Relaxed crystal structures

Li3GeS2 (R-3m), relaxed in r2SCAN:
{"group": "R-3m", "cell": {"a": 4.072, "c": 44.548}, "sites": [["Ge", "6c", 0, 0, 0.3419], ["S", "6c", 0, 0, 0.392], ["S", "6c", 0, 0, 0.1298], ["Li", "6c", 0, 0, 0.0719], ["Li", "6c", 0, 0, 0.4466], ["Li", "6c", 0, 0, 0.185]]}

Ca3GeS2 (Cmcm), relaxed in r2SCAN:
{"group": "Cmcm", "cell": {"a": 4.207, "b": 33.75, "c": 4.006}, "sites": [["Ge", "4c", 0, 0.0241, 0.25], ["Ca", "4c", 0, 0.4564, 0.25], ["Ca", "4c", 0, 0.1242, 0.25], ["Ca", "4c", 0, 0.2914, 0.25], ["S", "4c", 0, 0.3747, 0.25], ["S", "4c", 0, 0.2078, 0.25]]}

Sc2GeS3 (P-3m1), relaxed in r2SCAN:
{"group": "P-3m1", "cell": {"a": 3.724, "c": 9.278}, "sites": [["Ge", "1a", 0, 0, 0], ["S", "2d", "1/3", "2/3", 0.1749], ["Sc", "2d", "1/3", "2/3", 0.6467], ["S", "1b", 0, 0, 0.5]]}

Li3GeS2 (R-3m), relaxed in r2SCAN:
{"group": "R-3m", "cell": {"a": 4.068, "c": 88.982}, "sites": [["Ge", "6c", 0, 0, 0.291], ["Ge", "6c", 0, 0, 0.051], ["S", "6c", 0, 0, 0.3161], ["S", "6c", 0, 0, 0.0761], ["S", "6c", 0, 0, 0.445], ["S", "6c", 0, 0, 0.185], ["Li", "6c", 0, 0, 0.3453], ["Li", "6c", 0, 0, 0.4161], ["Li", "6c", 0, 0, 0.1034], ["Li", "6c", 0, 0, 0.2124], ["Li", "6c", 0, 0, 0.4726], ["Li", "6c", 0, 0, 0.1574]]}

Li3GeS2 (P2/m), relaxed in r2SCAN:
{"group": "P2/m", "cell": {"a": 6.857, "b": 4.092, "c": 15.319, "beta": 89.92}, "sites": [["Ge", "2m", 0.1436, 0, 0.0495], ["Ge", "2n", 0.3578, 0.5, 0.0508], ["S", "2m", 1.0071, 0, 0.1822], ["S", "2n", 0.4913, 0.5, 0.1844], ["S", "2m", 0.3327, 0, 0.3961], ["S", "2n", 0.8337, 0.5, 0.3887], ["Li", "2m", 0.3411, 0, 0.2347], ["Li", "2n", 0.8379, 0.5, 0.212], ["Li", "2m", 0.0033, 0, 0.3409], ["Li", "2n", 0.494, 0.5, 0.3449], ["Li", "2m", 0.6699, 0, 0.4441], ["Li", "2n", 0.1656, 0.5, 0.4488]]}

Li3GeS2 (P-3m1), relaxed in r2SCAN:
{"group": "P-3m1", "cell": {"a": 4.073, "c": 44.537}, "sites": [["Ge", "2d", "1/3", "2/3", 0.0087], ["Ge", "2c", 0, 0, 0.1779], ["Ge", "2d", "1/3", "2/3", 0.8049], ["S", "2d", "1/3", "2/3", 0.0588], ["S", "2c", 0, 0, 0.1277], ["S", "2d", "1/3", "2/3", 0.7548], ["S", "2d", "1/3", "2/3", 0.3164], ["S", "2c", 0, 0, 0.3899], ["S", "2d", "1/3", "2/3", 0.5367], ["Li", "2c", 0, 0, 0.0694], ["Li", "2d", "1/3", "2/3", 0.1169], ["Li", "2d", "1/3", "2/3", 0.2585], ["Li", "2d", "1/3", "2/3", 0.7002], ["Li", "2c", 0, 0, 0.3348], ["Li", "2d", "1/3", "2/3", 0.3717], ["Li", "2d", "1/3", "2/3", 0.592], ["Li", "2c", 0, 0, 0.4452], ["Li", "2d", "1/3", "2/3", 0.4815]]}
